Relaxed structures: R-3c LaAlO3(01-12) on Fm-3m TmN(100)

2 cells of LaAlO3(01-12) on 5 of TmN(100), with [20-2-1] along [01-3]; the film is strained by +0.0% and −0.2% in the plane and +0.2% along its normal. The learned potential PET-MAD placed the film on the substrate, for up to three pairs of terminations. DFT then relaxed up to 6 Å on each side of the interface, with the rest of the substrate held and the rest of the film rigid, and the same atoms of each slab alone.

The interface (20 Al, 20 La, 50 N, 60 O and 50 Tm atoms), relaxed in r2SCAN+rVV10:
200
Lattice="3.3775 6.755 0 -6.755 3.3775 0 0 0 57.6" pbc="T T F"
Tm -1.689 1.687 7.157
N -3.381 3.375 7.209
N -0.003 3.375 7.209
Tm -5.066 5.064 7.157
Tm -1.689 5.064 7.157
Tm 1.689 5.064 7.157
N -3.381 6.753 7.209
N -0.003 6.753 7.209
N 3.374 6.753 7.209
Tm -1.689 8.442 7.157
N -1.692 1.689 9.56
Tm -6.754 3.377 9.578
Tm -3.376 3.377 9.578
Tm 0.001 3.377 9.578
N -5.069 5.067 9.56
N -1.692 5.067 9.56
N 1.686 5.067 9.56
Tm -3.376 6.754 9.578
Tm 0.001 6.754 9.578
N -1.692 8.444 9.56
N 0 0 12.07
Tm -1.689 1.689 12.07
N -3.377 3.377 12.07
N 0 3.378 12.07
Tm -5.066 5.066 12.07
Tm -1.689 5.066 12.07
Tm 1.689 5.066 12.07
N -3.377 6.755 12.07
N 0 6.755 12.07
Tm -1.689 8.444 12.07
Tm 0 0 14.458
N -1.689 1.689 14.458
Tm -3.377 3.377 14.458
Tm 0 3.378 14.458
N -5.066 5.066 14.458
N -1.689 5.066 14.458
N 1.689 5.066 14.458
Tm -3.377 6.755 14.458
Tm 0 6.755 14.458
N -1.689 8.444 14.458
N 0 0 16.846
Tm -1.689 1.689 16.846
N -3.377 3.377 16.846
N 0 3.378 16.846
Tm -5.066 5.066 16.846
Tm -1.689 5.066 16.846
Tm 1.689 5.066 16.846
N -3.377 6.755 16.846
N 0 6.755 16.846
Tm -1.689 8.444 16.846
Tm 0 0 19.235
N -1.689 1.689 19.235
Tm -3.377 3.377 19.235
Tm 0 3.378 19.235
N -5.066 5.066 19.235
N -1.689 5.066 19.235
N 1.689 5.066 19.235
Tm -3.377 6.755 19.235
Tm 0 6.755 19.235
N -1.689 8.444 19.235
N 0 0 21.623
Tm -1.689 1.689 21.623
N -3.377 3.377 21.623
N 0 3.378 21.623
Tm -5.066 5.066 21.623
Tm -1.689 5.066 21.623
Tm 1.689 5.066 21.623
N -3.377 6.755 21.623
N 0 6.755 21.623
Tm -1.689 8.444 21.623
Tm 0 0 24.011
N -1.689 1.689 24.011
Tm -3.377 3.377 24.011
Tm 0 3.378 24.011
N -5.066 5.066 24.011
N -1.689 5.066 24.011
N 1.689 5.066 24.011
Tm -3.377 6.755 24.011
Tm 0 6.755 24.011
N -1.689 8.444 24.011
N 0.001 0.002 26.335
Tm -1.762 1.718 26.408
N -3.382 3.373 26.389
N -0.023 3.39 26.419
Tm -5.018 5.046 26.365
Tm -1.685 5.073 26.448
Tm 1.646 5.081 26.353
N -3.344 6.735 26.434
N -0.008 6.757 26.376
Tm -1.627 8.414 26.422
Tm 3.355 6.764 28.475
N -5.131 5.066 28.644
N 1.757 5.052 28.591
Tm 0.037 3.33 28.665
Tm -3.402 6.803 28.708
N -1.644 1.683 28.757
N -1.772 8.494 28.84
N -1.679 5.064 28.944
Tm -3.499 3.397 29.047
Tm 0.172 6.696 29.088
O 0.544 5.951 31.117
O -3.911 3.854 31.192
La -6.288 3.26 31.486
La -1.509 4.904 31.479
O -3.908 8.34 32.829
Al 1.05 5.835 32.902
O -1.336 0.712 32.963
O -3.087 5.789 33.038
Al -3.923 4.061 33.056
O 0.187 4.053 33.137
O -5.696 4.904 33.112
O -2.228 3.235 33.185
O -1.524 9.135 33.235
Al -0.615 2.368 33.288
O -0.689 6.619 33.321
Al -2.337 7.452 33.304
O 1.237 5.801 34.932
La -4.866 6.613 34.905
La 0.234 8.285 34.937
O -3.911 4.16 34.98
La -1.453 4.917 35.049
O -0.673 2.306 35.071
O -2.518 7.442 35.068
La -3.154 9.986 35.064
O 0.316 4.047 36.783
O -5.721 4.841 36.849
O -0.652 6.542 36.788
O -1.368 9.104 36.781
Al -0.606 2.394 36.931
Al -3.998 4.087 36.896
Al 1.078 5.767 36.888
Al -2.315 7.464 36.921
O -2.264 3.323 36.993
O -3.232 5.811 37.017
O 1.834 7.5 37.017
O -3.953 8.389 36.993
O -0.494 2.463 38.796
O -4.122 4.025 38.798
La -1.467 4.931 38.797
O 0.944 5.714 38.798
La -4.839 6.622 38.795
O -2.183 7.529 38.796
La 0.228 8.311 38.795
La -3.156 9.997 38.797
O -2.35 3.165 40.602
O -3.066 5.738 40.578
O 2 7.427 40.578
O -4.039 8.232 40.602
Al -0.621 2.404 40.691
Al -3.998 4.093 40.691
Al 1.068 5.781 40.691
Al -2.309 7.47 40.691
O 0.142 4.132 40.804
O -5.645 5.022 40.78
O -0.579 6.71 40.78
O -1.546 9.199 40.804
O -0.748 2.346 42.585
O -3.875 4.161 42.583
La -1.464 4.943 42.582
O 1.192 5.85 42.583
La -4.847 6.629 42.585
O -2.437 7.412 42.585
La 0.219 8.318 42.585
La -3.153 10.009 42.582
O 0.308 4.059 44.365
O -5.731 4.864 44.389
O -0.665 6.553 44.389
O -1.381 9.125 44.365
Al -0.624 2.413 44.478
Al -4.001 4.102 44.478
Al 1.065 5.791 44.478
Al -2.312 7.48 44.478
O -2.271 3.343 44.567
O -3.238 5.831 44.591
O 1.828 7.519 44.591
O -3.959 8.409 44.567
O -0.469 2.479 46.304
La -6.538 3.272 46.332
La -1.472 4.961 46.332
O -2.158 7.545 46.304
O -4.14 4.042 46.425
O 0.926 5.731 46.425
La -3.139 1.588 46.454
La -4.828 6.655 46.454
Al -0.597 2.432 48.072
Al -2.286 7.498 48.072
O -1.397 0.744 48.151
O -2.264 3.26 48.169
O -3.086 5.811 48.151
O -3.952 8.327 48.169
Al -4.081 4.082 48.398
O 0.096 4.097 48.402
O -5.777 4.927 48.394
Al 0.985 5.77 48.398
O -0.711 6.616 48.394
O -1.593 9.164 48.402
La -1.702 4.877 49.919
La -3.391 9.943 49.919
O -3.703 4.215 50.191
O 1.363 5.904 50.191

The strained slab of R-3c LaAlO3(01-12) alone (20 Al, 20 La and 60 O atoms), relaxed in r2SCAN+rVV10:
100
Lattice="3.3775 6.755 0 -6.755 3.3775 0 0 0 32" pbc="T T F"
O -4.333 3.917 6.487
O 0.732 5.606 6.487
La -6.362 3.247 6.769
La -1.296 4.935 6.769
O -1.356 0.679 8.26
O -2.224 3.228 8.278
Al -3.951 4.058 8.276
O -3.045 5.745 8.26
Al 1.115 5.746 8.275
O -3.912 8.294 8.278
O 0.159 4.018 8.545
O -5.743 4.884 8.525
O -0.677 6.572 8.525
O -1.53 9.084 8.545
Al -0.65 2.338 8.611
Al -2.339 7.404 8.611
La -4.868 6.559 10.226
La 0.199 8.248 10.226
O -3.86 4.11 10.252
O 1.206 5.798 10.252
O -0.794 2.28 10.379
La -1.471 4.877 10.351
O -2.482 7.346 10.379
La -3.16 9.943 10.351
O 0.301 4.002 12.075
O -5.732 4.808 12.113
O -0.666 6.497 12.113
O -1.387 9.069 12.075
Al -0.636 2.351 12.231
Al -4.005 4.043 12.194
Al 1.062 5.731 12.194
Al -2.325 7.417 12.231
O -2.281 3.28 12.299
O -3.248 5.768 12.323
O 1.818 7.457 12.323
O -3.97 8.346 12.299
O -0.511 2.42 14.102
O -4.139 3.982 14.104
La -1.483 4.888 14.104
O 0.927 5.67 14.104
La -4.855 6.579 14.101
O -2.199 7.486 14.102
La 0.211 8.267 14.101
La -3.172 9.954 14.104
O -2.367 3.122 15.909
O -3.083 5.695 15.884
O 1.983 7.384 15.884
O -4.056 8.188 15.909
Al -0.637 2.361 15.997
Al -4.014 4.049 15.997
Al 1.052 5.738 15.997
Al -2.326 7.427 15.997
O 0.126 4.089 16.11
O -5.662 4.979 16.086
O -0.595 6.667 16.086
O -1.563 9.155 16.11
O -0.765 2.303 17.892
O -3.891 4.118 17.89
La -1.481 4.9 17.889
O 1.175 5.807 17.89
La -4.864 6.586 17.891
O -2.454 7.369 17.892
La 0.202 8.275 17.891
La -3.17 9.966 17.889
O 0.291 4.016 19.671
O -5.747 4.821 19.696
O -0.681 6.509 19.696
O -1.397 9.082 19.671
Al -0.64 2.37 19.784
Al -4.018 4.059 19.784
Al 1.048 5.748 19.784
Al -2.329 7.436 19.784
O -2.287 3.299 19.873
O -3.255 5.788 19.898
O 1.811 7.476 19.898
O -3.976 8.366 19.873
O -0.486 2.436 21.61
La -1.488 4.917 21.638
O -2.175 7.502 21.61
La -3.177 9.984 21.638
O -4.156 3.999 21.731
O 0.91 5.688 21.731
La -4.845 6.612 21.76
La 0.221 8.3 21.76
Al -0.614 2.389 23.379
Al -2.302 7.455 23.379
O -2.28 3.217 23.475
O -3.102 5.767 23.457
O 1.964 7.456 23.457
O -3.969 8.283 23.475
Al -4.098 4.038 23.704
O 0.08 4.054 23.708
O -5.793 4.884 23.701
Al 0.968 5.727 23.704
O -0.727 6.573 23.701
O -1.609 9.12 23.708
La -1.718 4.834 25.226
La -3.407 9.9 25.226
O -3.72 4.172 25.498
O 1.346 5.861 25.498
